Relaxed structures: Fm-3m CaO(100) on P-1 HfZrO4(101) [baddeleyite (-101)]

6 cells of CaO(100) on 2 of HfZrO4(101), with [011] along [10-1]; the film is strained by +2.2% and −0.6% in the plane and −0.1% along its normal. The learned potential PET-MAD placed the film on the substrate, for up to three pairs of terminations. DFT then relaxed up to 6 Å on each side of the interface, with the rest of the substrate held and the rest of the film rigid, and the same atoms of each slab alone.

The interface (48 Ca, 20 Hf, 128 O and 20 Zr atoms), relaxed in r2SCAN+rVV10:
216
Lattice="0.001 6.738 0 -10.3872 0 0 0 0 51.2" pbc="T T F"
O -5.539 0.855 6.544
O -0.345 0.855 6.544
O -6.368 3.836 7.467
O -1.175 3.836 7.467
Zr -5.311 5.802 7.489
Zr -0.117 5.802 7.489
O -9.09 4.189 7.682
O -3.897 4.189 7.682
Zr -10.237 2.324 7.867
Zr -5.044 2.324 7.867
O -9.373 0.339 8.532
O -4.179 0.339 8.532
O -6.825 6.022 8.721
O -1.632 6.022 8.721
Hf -7.577 4.038 9.165
Hf -2.383 4.038 9.165
O -6.472 2.04 9.373
O -1.278 2.04 9.373
O -8.978 2.516 9.702
O -3.784 2.516 9.702
Hf -7.94 0.568 9.916
Hf -2.746 0.568 9.916
O -8.601 5.343 10.442
O -3.408 5.343 10.442
O -6.024 4.213 10.634
O -0.831 4.213 10.634
Zr -5.363 2.322 11.299
Zr -0.17 2.322 11.299
O -6.402 0.323 11.449
O -1.208 0.323 11.449
O -9.065 0.786 11.698
O -3.871 0.786 11.698
Zr -10.119 5.521 11.803
Zr -4.926 5.521 11.803
O -9.47 3.595 12.475
O -4.277 3.595 12.475
O -6.883 2.486 12.666
O -1.69 2.486 12.666
Hf -7.534 0.533 13.278
Hf -2.34 0.533 13.278
O -6.498 5.287 13.425
O -1.305 5.287 13.425
O -8.991 5.774 13.68
O -3.798 5.774 13.68
Hf -7.957 3.79 13.828
Hf -2.764 3.79 13.828
O -8.608 1.837 14.44
O -3.414 1.837 14.44
O -6.02 0.728 14.631
O -0.827 0.728 14.631
Zr -5.374 5.521 15.276
Zr -0.18 5.521 15.276
O -6.427 3.54 15.415
O -1.234 3.54 15.415
O -9.076 4.016 15.659
O -3.882 4.016 15.659
Zr -10.129 2.035 15.798
Zr -4.936 2.035 15.798
O -9.484 0.089 16.443
O -4.29 0.089 16.443
O -6.896 5.718 16.634
O -1.702 5.718 16.634
Hf -7.546 3.766 17.246
Hf -2.352 3.766 17.246
O -6.512 1.782 17.393
O -1.318 1.782 17.393
O -9.005 2.268 17.648
O -3.811 2.268 17.648
Hf -7.97 0.285 17.796
Hf -2.777 0.285 17.796
O -8.62 5.07 18.408
O -3.426 5.07 18.408
O -6.033 3.961 18.599
O -0.839 3.961 18.599
Zr -5.387 2.016 19.244
Zr -0.193 2.016 19.244
O -6.441 0.034 19.384
O -1.247 0.034 19.384
O -9.089 0.511 19.627
O -3.895 0.511 19.627
Zr -10.142 5.267 19.766
Zr -4.948 5.267 19.766
O -9.496 3.322 20.412
O -4.302 3.322 20.412
O -6.909 2.213 20.602
O -1.715 2.213 20.602
Hf -2.402 0.275 21.229
Hf -7.559 0.281 21.253
O -1.313 5.027 21.385
O -6.502 5.059 21.394
O -9.031 5.509 21.616
O -3.822 5.491 21.604
Hf -7.966 3.525 21.719
Hf -2.817 3.503 21.785
O -8.713 1.602 22.308
O -3.534 1.603 22.296
O -1.076 0.378 22.819
O -6.176 0.459 22.767
Zr -0.199 5.231 23.208
O -6.445 3.297 23.319
Zr -5.337 5.269 23.257
O -1.28 3.339 23.412
O -3.886 3.706 23.635
O -9.073 3.756 23.56
Zr -10.201 1.779 23.766
Zr -4.924 1.758 23.871
O -4.048 6.618 24.137
O -9.323 6.571 24.17
O -6.569 5.409 24.874
Hf -7.647 3.468 25.022
O -1.126 5.277 25.136
O -1.179 1.551 25.371
Hf -2.375 3.469 25.378
O -6.55 1.706 25.504
O -9.03 1.997 25.482
Hf -8.003 0.052 25.59
O -3.714 1.89 25.631
Hf -2.574 6.727 25.581
O -3.548 4.947 25.963
O -8.531 4.846 26.166
O -1.844 3.401 27.439
Ca -0.114 1.776 27.482
Ca -0.019 4.973 27.524
O -2.255 0.1 27.622
O -8.726 0.182 27.608
Ca -3.982 1.78 27.912
Ca -3.956 5.132 28.049
Ca -7.136 1.827 28.082
Ca -7.182 5.049 28.116
O -5.557 0.06 28.166
O -8.936 3.309 28.219
O -5.545 3.464 28.19
O -0.299 5.156 30.244
Ca -8.979 0.089 30.345
Ca -1.999 0.075 30.257
O -0.328 1.71 30.341
O -3.711 1.777 30.309
Ca -1.963 3.427 30.288
Ca -5.494 0.078 30.413
O -7.217 1.729 30.417
Ca -8.999 3.421 30.384
Ca -5.474 3.433 30.439
O -7.251 5.146 30.41
O -3.698 5.103 30.375
O -8.946 0.068 32.736
O -5.483 0.068 32.736
O -2.021 0.068 32.736
Ca -7.214 1.753 32.736
Ca -3.752 1.753 32.736
Ca -0.29 1.753 32.736
O -8.945 3.437 32.736
O -5.483 3.437 32.736
O -2.021 3.437 32.736
Ca -7.214 5.122 32.736
Ca -3.752 5.122 32.736
Ca -0.289 5.122 32.736
Ca -8.946 0.068 35.129
Ca -5.483 0.068 35.129
Ca -2.021 0.068 35.129
O -7.214 1.753 35.129
O -3.752 1.753 35.129
O -0.29 1.753 35.129
Ca -8.945 3.437 35.129
Ca -5.483 3.437 35.129
Ca -2.021 3.437 35.129
O -7.214 5.122 35.129
O -3.752 5.122 35.129
O -0.289 5.122 35.129
O -8.946 0.068 37.522
O -5.483 0.068 37.522
O -2.021 0.068 37.522
Ca -7.214 1.753 37.522
Ca -3.752 1.753 37.522
Ca -0.29 1.753 37.522
O -8.945 3.437 37.522
O -5.483 3.437 37.522
O -2.021 3.437 37.522
Ca -7.214 5.122 37.522
Ca -3.752 5.122 37.522
Ca -0.289 5.122 37.522
Ca -8.946 0.068 39.915
Ca -5.483 0.068 39.915
Ca -2.021 0.068 39.915
O -7.214 1.753 39.915
O -3.752 1.753 39.915
O -0.29 1.753 39.915
Ca -8.945 3.437 39.915
Ca -5.483 3.437 39.915
Ca -2.021 3.437 39.915
O -7.214 5.122 39.915
O -3.752 5.122 39.915
O -0.289 5.122 39.915
O -8.947 0.068 42.289
O -5.485 0.068 42.289
O -2.022 0.068 42.289
Ca -7.213 1.752 42.298
Ca -3.751 1.752 42.298
Ca -0.289 1.752 42.298
O -8.947 3.437 42.289
O -5.484 3.437 42.289
O -2.022 3.437 42.289
Ca -7.213 5.121 42.298
Ca -3.751 5.121 42.298
Ca -0.288 5.121 42.298
O -7.215 1.75 44.623
O -3.753 1.75 44.623
O -0.29 1.75 44.623
O -7.215 5.119 44.623
O -3.752 5.119 44.623
O -0.29 5.119 44.623
Ca -8.945 0.066 44.652
Ca -5.483 0.066 44.652
Ca -2.02 0.066 44.652
Ca -8.945 3.435 44.652
Ca -5.482 3.435 44.652
Ca -2.02 3.435 44.652

The strained slab of Fm-3m CaO(100) alone (48 Ca and 48 O atoms), relaxed in r2SCAN+rVV10:
96
Lattice="0.001 6.738 0 -10.3872 0 0 0 0 30.24" pbc="T T F"
O -8.948 0.07 6.824
O -5.485 0.07 6.824
O -2.023 0.07 6.824
Ca -7.216 1.754 6.804
Ca -3.753 1.754 6.804
Ca -0.291 1.754 6.804
O -8.947 3.439 6.824
O -5.485 3.439 6.824
O -2.022 3.439 6.824
Ca -7.215 5.123 6.804
Ca -3.753 5.123 6.804
Ca -0.29 5.123 6.804
O -7.216 1.755 9.143
O -3.754 1.755 9.143
O -0.291 1.755 9.143
O -7.215 5.124 9.143
O -3.753 5.124 9.143
O -0.291 5.124 9.143
Ca -8.947 0.07 9.152
Ca -5.485 0.07 9.152
Ca -2.022 0.07 9.152
Ca -8.947 3.439 9.152
Ca -5.484 3.439 9.152
Ca -2.022 3.439 9.152
O -8.947 0.071 11.531
O -5.485 0.071 11.531
O -2.022 0.071 11.531
Ca -7.216 1.755 11.531
Ca -3.753 1.755 11.531
Ca -0.291 1.755 11.531
O -8.947 3.44 11.531
O -5.484 3.44 11.531
O -2.022 3.44 11.531
Ca -7.215 5.124 11.531
Ca -3.753 5.124 11.531
Ca -0.29 5.124 11.531
Ca -8.947 0.071 13.924
Ca -5.485 0.071 13.924
Ca -2.022 0.071 13.924
O -7.216 1.755 13.924
O -3.753 1.755 13.924
O -0.291 1.755 13.924
Ca -8.947 3.44 13.924
Ca -5.484 3.44 13.924
Ca -2.022 3.44 13.924
O -7.215 5.124 13.924
O -3.753 5.124 13.924
O -0.29 5.124 13.924
O -8.947 0.071 16.317
O -5.485 0.071 16.317
O -2.022 0.071 16.317
Ca -7.216 1.755 16.317
Ca -3.753 1.755 16.317
Ca -0.291 1.755 16.317
O -8.947 3.44 16.317
O -5.484 3.44 16.317
O -2.022 3.44 16.317
Ca -7.215 5.124 16.317
Ca -3.753 5.124 16.317
Ca -0.29 5.124 16.317
Ca -8.947 0.071 18.71
Ca -5.485 0.071 18.71
Ca -2.022 0.071 18.71
O -7.216 1.755 18.71
O -3.753 1.755 18.71
O -0.291 1.755 18.71
Ca -8.947 3.44 18.71
Ca -5.484 3.44 18.71
Ca -2.022 3.44 18.71
O -7.215 5.124 18.71
O -3.753 5.124 18.71
O -0.29 5.124 18.71
O -8.949 0.071 21.084
O -5.486 0.071 21.084
O -2.024 0.071 21.084
Ca -7.215 1.755 21.093
Ca -3.752 1.755 21.093
Ca -0.29 1.755 21.093
O -8.948 3.44 21.084
O -5.486 3.44 21.084
O -2.023 3.44 21.084
Ca -7.214 5.124 21.093
Ca -3.752 5.124 21.093
Ca -0.29 5.124 21.093
Ca -8.947 0.068 23.447
Ca -5.484 0.068 23.447
Ca -2.022 0.068 23.447
O -7.216 1.752 23.418
O -3.754 1.752 23.418
O -0.292 1.752 23.418
Ca -8.946 3.437 23.447
Ca -5.484 3.437 23.447
Ca -2.021 3.437 23.447
O -7.216 5.122 23.418
O -3.754 5.122 23.418
O -0.291 5.122 23.418

The interface (48 Ca, 20 Hf, 128 O and 20 Zr atoms), relaxed in r2SCAN+rVV10:
216
Lattice="0.001 6.738 0 -10.3872 0 0 0 0 51.2" pbc="T T F"
O -7.329 5.844 6.558
O -2.135 5.844 6.558
O -6.52 2.094 7.459
O -1.327 2.094 7.459
Hf -7.571 4.057 7.485
Hf -2.377 4.057 7.485
O -8.968 2.438 7.664
O -3.774 2.438 7.664
Hf -7.829 0.579 7.867
Hf -2.635 0.579 7.867
O -8.725 5.322 8.498
O -3.531 5.322 8.498
O -6.083 4.267 8.727
O -0.889 4.267 8.727
Zr -5.305 2.293 9.161
Zr -0.112 2.293 9.161
O -6.433 0.296 9.371
O -1.24 0.296 9.371
O -9.071 0.764 9.688
O -3.878 0.764 9.688
Zr -10.131 5.556 9.911
Zr -4.938 5.556 9.911
O -9.462 3.598 10.447
O -4.268 3.598 10.447
O -6.862 2.464 10.651
O -1.668 2.464 10.651
Hf -7.533 0.568 11.277
Hf -2.339 0.568 11.277
O -6.511 5.305 11.439
O -1.318 5.305 11.439
O -8.998 5.781 11.704
O -3.805 5.781 11.704
Hf -7.953 3.766 11.809
Hf -2.759 3.766 11.809
O -8.608 1.837 12.451
O -3.414 1.837 12.451
O -6.02 0.728 12.642
O -0.827 0.728 12.642
Zr -5.374 5.521 13.287
Zr -0.18 5.521 13.287
O -6.427 3.54 13.427
O -1.234 3.54 13.427
O -9.076 4.016 13.67
O -3.882 4.016 13.67
Zr -10.129 2.035 13.809
Zr -4.936 2.035 13.809
O -9.484 0.089 14.454
O -4.29 0.089 14.454
O -6.896 5.718 14.645
O -1.702 5.718 14.645
Hf -7.546 3.766 15.257
Hf -2.352 3.766 15.257
O -6.512 1.782 15.405
O -1.318 1.782 15.405
O -9.005 2.268 15.66
O -3.811 2.268 15.66
Hf -7.97 0.285 15.807
Hf -2.777 0.285 15.807
O -8.62 5.07 16.419
O -3.426 5.07 16.419
O -6.033 3.961 16.61
O -0.839 3.961 16.61
Zr -5.387 2.016 17.255
Zr -0.193 2.016 17.255
O -6.441 0.034 17.395
O -1.247 0.034 17.395
O -9.089 0.511 17.638
O -3.895 0.511 17.638
Zr -10.142 5.267 17.777
Zr -4.948 5.267 17.777
O -9.496 3.322 18.423
O -4.302 3.322 18.423
O -6.909 2.213 18.613
O -1.715 2.213 18.613
Hf -7.559 0.261 19.225
Hf -2.366 0.261 19.225
O -6.524 5.015 19.373
O -1.331 5.015 19.373
O -9.017 5.501 19.628
O -3.823 5.501 19.628
Hf -7.983 3.517 19.776
Hf -2.789 3.517 19.776
O -8.633 1.565 20.387
O -3.44 1.565 20.387
O -6.046 0.456 20.578
O -0.852 0.456 20.578
Zr -0.169 5.264 21.238
Zr -5.397 5.269 21.259
O -6.471 3.315 21.395
O -1.272 3.289 21.389
O -9.11 3.735 21.59
O -3.9 3.749 21.603
Zr -4.977 1.772 21.697
Zr -10.13 1.752 21.765
O -9.409 6.595 22.298
O -4.223 6.595 22.301
O -6.783 5.446 22.787
O -1.493 5.361 22.863
Hf -7.632 3.518 23.242
Hf -2.388 3.472 23.204
O -6.541 1.54 23.302
O -1.324 1.573 23.389
O -9.06 1.965 23.631
O -3.878 2.006 23.561
Hf -2.769 0.025 23.777
Hf -8.035 0.01 23.876
O -3.654 4.817 24.139
O -8.903 4.863 24.121
O -6.433 3.639 24.869
Zr -5.347 1.717 25.026
O -1.491 3.513 25.115
Zr -0.224 1.718 25.37
O -1.436 6.563 25.386
O -3.958 0.229 25.468
Zr -0.025 4.981 25.546
O -6.467 6.694 25.484
O -9.257 0.135 25.603
Zr -4.982 5.034 25.571
O -9.445 3.203 25.954
O -4.434 3.104 26.153
Ca -2.482 0.027 27.5
O -0.732 1.653 27.474
Ca -2.571 3.233 27.538
O -0.353 5.089 27.611
O -4.25 5.165 27.631
Ca -9.009 0.029 27.9
Ca -9.037 3.381 28.042
Ca -5.853 0.071 28.08
Ca -5.805 3.301 28.11
O -4.06 1.562 28.202
O -7.441 1.713 28.173
O -7.429 5.046 28.153
O -2.302 3.405 30.222
O -9.275 0.025 30.295
Ca -0.635 1.676 30.267
Ca -4.009 5.075 30.329
Ca -0.6 5.063 30.25
O -2.274 6.699 30.319
Ca -7.514 1.682 30.428
Ca -3.99 1.671 30.373
O -9.288 3.354 30.363
O -5.738 3.394 30.398
Ca -7.495 5.065 30.403
O -5.772 6.718 30.405
Ca -9.236 0.002 32.724
Ca -5.774 0.002 32.724
Ca -2.311 0.002 32.724
O -7.505 1.687 32.724
O -4.042 1.687 32.724
O -0.58 1.687 32.724
Ca -9.236 3.371 32.724
Ca -5.773 3.371 32.724
Ca -2.311 3.371 32.724
O -7.504 5.056 32.724
O -4.042 5.056 32.724
O -0.579 5.056 32.724
O -9.236 0.002 35.117
O -5.774 0.002 35.117
O -2.311 0.002 35.117
Ca -7.505 1.687 35.117
Ca -4.042 1.687 35.117
Ca -0.58 1.687 35.117
O -9.236 3.371 35.117
O -5.773 3.371 35.117
O -2.311 3.371 35.117
Ca -7.504 5.056 35.117
Ca -4.042 5.056 35.117
Ca -0.579 5.056 35.117
Ca -9.236 0.002 37.51
Ca -5.774 0.002 37.51
Ca -2.311 0.002 37.51
O -7.505 1.687 37.51
O -4.042 1.687 37.51
O -0.58 1.687 37.51
Ca -9.236 3.371 37.51
Ca -5.773 3.371 37.51
Ca -2.311 3.371 37.51
O -7.504 5.056 37.51
O -4.042 5.056 37.51
O -0.579 5.056 37.51
O -9.236 0.002 39.903
O -5.774 0.002 39.903
O -2.311 0.002 39.903
Ca -7.505 1.687 39.903
Ca -4.042 1.687 39.903
Ca -0.58 1.687 39.903
O -9.236 3.371 39.903
O -5.773 3.371 39.903
O -2.311 3.371 39.903
Ca -7.504 5.056 39.903
Ca -4.042 5.056 39.903
Ca -0.579 5.056 39.903
Ca -9.235 0.001 42.286
Ca -5.773 0.001 42.286
Ca -2.31 0.001 42.286
O -7.506 1.686 42.277
O -4.044 1.686 42.277
O -0.581 1.686 42.277
Ca -9.235 3.37 42.286
Ca -5.772 3.37 42.286
Ca -2.31 3.37 42.286
O -7.506 5.055 42.277
O -4.043 5.055 42.277
O -0.581 5.055 42.277
Ca -7.504 1.684 44.639
Ca -4.042 1.684 44.639
Ca -0.579 1.684 44.639
O -9.236 3.368 44.611
O -5.774 3.368 44.611
O -2.311 3.368 44.611
Ca -7.503 5.053 44.639
Ca -4.041 5.053 44.639
Ca -0.579 5.053 44.639
O -9.236 6.737 44.611
O -5.773 6.737 44.611
O -2.311 6.737 44.611
